Relaxed structures: R-3m PtCoO2(0001) on P6/mmm LaZn5(0001)

4 cells of PtCoO2(0001) on 1 of LaZn5(0001), with [11-20] along [11-20]; the film is strained by −3.9% and −3.9% in the plane and +1.8% along its normal. The learned potential PET-MAD placed the film on the substrate, for up to three pairs of terminations. DFT then relaxed up to 6 Å on each side of the interface, with the rest of the substrate held and the rest of the film rigid, and the same atoms of each slab alone.

The interface (8 Co, 3 La, 16 O, 8 Pt and 15 Zn atoms), relaxed in r2SCAN+rVV10:
50
Lattice="5.4098 0 0 -2.7049 4.685 0 0 0 36" pbc="T T F"
Zn 1.352 2.348 6.576
Zn 4.053 2.34 6.577
Zn 0 4.683 6.578
La 0.001 0.001 8.667
Zn 2.703 1.562 8.743
Zn 0.001 3.123 8.742
Zn 2.705 0 10.788
Zn -1.351 2.341 10.789
Zn 1.353 2.344 10.79
La 0.002 0 12.896
Zn 2.7 1.565 12.871
Zn 0.008 3.12 12.871
Zn 2.707 0 14.963
Zn -1.35 2.343 14.963
Zn 1.355 2.342 14.963
La 0.002 0 16.872
Zn 2.701 1.566 17.177
Zn 0.01 3.12 17.178
Pt 2.712 0 19.224
Pt -1.345 2.343 19.224
Pt 1.359 2.344 19.23
Pt 0.007 0.001 19.442
O -1.342 2.341 21.506
O 1.362 2.342 21.506
O 0.01 4.684 21.506
O -2.695 4.684 21.597
Co 0.01 1.568 22.529
Co 2.714 1.561 22.504
Co -1.336 3.899 22.53
Co 1.356 3.899 22.53
O 1.368 0.783 23.548
O 4.062 0.783 23.548
O 2.715 3.116 23.548
O 0.01 3.122 23.553
Pt 1.365 0.78 25.555
Pt 4.069 0.78 25.555
Pt 0.012 3.122 25.555
Pt 2.717 3.122 25.555
O 1.368 0.781 27.526
O 4.073 0.781 27.526
O 0.016 3.124 27.526
O 2.721 3.124 27.526
Co 0.016 0.001 28.583
Co 2.721 0.001 28.583
Co -1.336 2.344 28.583
Co 1.369 2.344 28.583
O 0.015 1.564 29.507
O 2.72 1.564 29.507
O -1.337 3.906 29.507
O 1.368 3.906 29.507

The strained slab of R-3m PtCoO2(0001) alone (8 Co, 16 O and 8 Pt atoms), relaxed in r2SCAN+rVV10:
32
Lattice="5.4098 0 0 -2.7049 4.685 0 0 0 24" pbc="T T F"
Pt -1.339 2.339 6.978
Pt 1.366 2.339 6.978
Pt -2.691 4.682 6.978
Pt 0.014 4.682 6.978
O -1.344 2.337 9.095
O 1.361 2.337 9.095
O -2.696 4.68 9.095
O 0.008 4.68 9.095
Co 0.008 1.557 10.101
Co 2.713 1.557 10.101
Co -1.344 3.899 10.101
Co 1.361 3.899 10.101
O 1.361 0.775 11.126
O 4.066 0.775 11.126
O 0.009 3.118 11.126
O 2.714 3.118 11.126
Pt 1.363 0.775 13.137
Pt 4.068 0.775 13.137
Pt 0.011 3.117 13.137
Pt 2.716 3.117 13.137
O 1.367 0.776 15.108
O 4.072 0.776 15.108
O 0.014 3.119 15.108
O 2.719 3.119 15.108
Co -1.338 2.339 16.164
Co 1.367 2.339 16.164
Co -2.69 4.681 16.164
Co 0.014 4.681 16.164
O 0.014 1.559 17.088
O 2.719 1.559 17.088
O -1.339 3.901 17.088
O 1.366 3.901 17.088

The interface (8 Co, 3 La, 16 O, 8 Pt and 15 Zn atoms), relaxed in r2SCAN+rVV10:
50
Lattice="5.4098 0 0 -2.7049 4.685 0 0 0 35.84" pbc="T T F"
La 0.001 0.002 6.678
Zn 2.709 1.568 6.671
Zn 0 3.121 6.668
Zn 2.696 0 8.757
Zn -1.352 2.342 8.762
Zn 1.349 2.341 8.758
La 0 0.002 10.864
Zn 2.702 1.559 10.855
Zn 0.001 3.123 10.854
Zn -1.349 2.34 12.943
Zn 0.003 4.681 12.944
Zn 1.352 2.342 12.95
Zn 2.707 1.558 14.99
Zn 0 3.121 14.996
La -2.703 4.682 15.155
Zn 1.359 2.337 17.073
Zn 4.054 2.339 17.069
Zn 0 4.683 17.067
Pt 1.348 0.768 19.066
Pt 4.066 0.769 19.062
Pt 0.002 3.116 19.108
Pt 2.708 3.121 19.074
O 1.354 0.768 21.278
O 4.072 0.767 21.278
O 0.008 3.113 21.291
O 2.712 3.12 21.278
Co -1.346 2.331 22.276
Co 1.362 2.331 22.276
Co -2.698 4.675 22.281
Co 0.008 4.676 22.276
O 0.008 1.554 23.302
O 2.713 1.551 23.302
O -1.343 3.893 23.301
O 1.358 3.893 23.302
Pt 0.01 1.551 25.307
Pt 2.714 1.551 25.307
Pt -1.343 3.894 25.307
Pt 1.362 3.894 25.307
O 0.013 1.553 27.277
O 2.718 1.553 27.277
O -1.339 3.895 27.277
O 1.366 3.895 27.277
Co 1.366 0.772 28.334
Co 4.071 0.772 28.334
Co 0.014 3.115 28.334
Co 2.719 3.115 28.334
O -1.339 2.335 29.258
O 1.365 2.335 29.258
O -2.692 4.678 29.258
O 0.013 4.678 29.258

The interface (8 Co, 3 La, 16 O, 8 Pt and 15 Zn atoms), relaxed in r2SCAN+rVV10:
50
Lattice="5.4098 0 0 -2.7049 4.685 0 0 0 35.84" pbc="T T F"
Zn 1.352 2.348 6.692
Zn 4.053 2.34 6.693
Zn 0 4.683 6.694
La 0.001 0.001 8.783
Zn 2.703 1.562 8.859
Zn 0.001 3.123 8.858
Zn 2.705 0 10.904
Zn -1.351 2.341 10.905
Zn 1.353 2.344 10.906
La 0.001 0.001 12.929
Zn 2.706 1.563 12.994
Zn 0.002 3.124 12.999
Zn 2.711 0.016 15.043
Zn 1.37 2.335 15.048
Zn 4.048 2.333 15.043
La 0.003 0.002 17.016
Zn 0.01 3.121 16.99
Zn 2.7 1.568 17.155
O 1.376 0.797 18.914
O 4.04 0.797 18.91
O 0.003 3.128 18.949
O 2.709 3.105 18.915
Co 0.003 0.005 20.006
Co 2.708 0.005 19.987
Co -1.35 2.347 19.987
Co 1.356 2.347 19.987
O 0.003 1.568 20.994
O 2.708 1.566 20.994
O -1.348 3.908 20.994
O 1.354 3.908 20.994
Pt 0.004 1.566 23.003
Pt 2.709 1.566 23.003
Pt -1.349 3.909 23.003
Pt 1.356 3.909 23.003
O 0.004 1.566 24.992
O 2.708 1.566 24.992
O -1.349 3.909 24.992
O 1.356 3.909 24.992
Co 1.354 0.784 26.018
Co 4.059 0.784 26.018
Co 0.002 3.127 26.018
Co 2.707 3.127 26.018
O 0.003 0.005 26.994
O 2.708 0.005 26.994
O -1.35 2.348 26.994
O 1.355 2.348 26.994
Pt 0.005 0.035 29.22
Pt 2.71 0.035 29.22
Pt -1.347 2.377 29.22
Pt 1.358 2.377 29.22

The strained slab of R-3m PtCoO2(0001) alone (8 Co, 16 O and 8 Pt atoms), relaxed in r2SCAN+rVV10:
32
Lattice="5.4098 0 0 -2.7049 4.685 0 0 0 24" pbc="T T F"
O 1.36 0.787 6.884
O 4.065 0.787 6.884
O 0.007 3.129 6.884
O 2.712 3.129 6.884
Co 0.007 0.006 7.814
Co 2.712 0.006 7.814
Co -1.345 2.348 7.814
Co 1.36 2.348 7.814
O 0.007 1.567 8.874
O 2.712 1.567 8.874
O -1.345 3.91 8.874
O 1.36 3.91 8.874
Pt 0.008 1.566 10.857
Pt 2.713 1.566 10.857
Pt -1.345 3.909 10.857
Pt 1.36 3.909 10.857
O 0.007 1.564 12.865
O 2.712 1.564 12.865
O -1.345 3.907 12.865
O 1.36 3.907 12.865
Co 1.358 0.783 13.891
Co 4.063 0.783 13.891
Co 0.006 3.125 13.891
Co 2.711 3.125 13.891
O 0.006 0.003 14.867
O 2.711 0.003 14.867
O -1.346 2.346 14.867
O 1.359 2.346 14.867
Pt 0.009 0.033 17.093
Pt 2.714 0.033 17.093
Pt -1.343 2.375 17.093
Pt 1.361 2.375 17.093
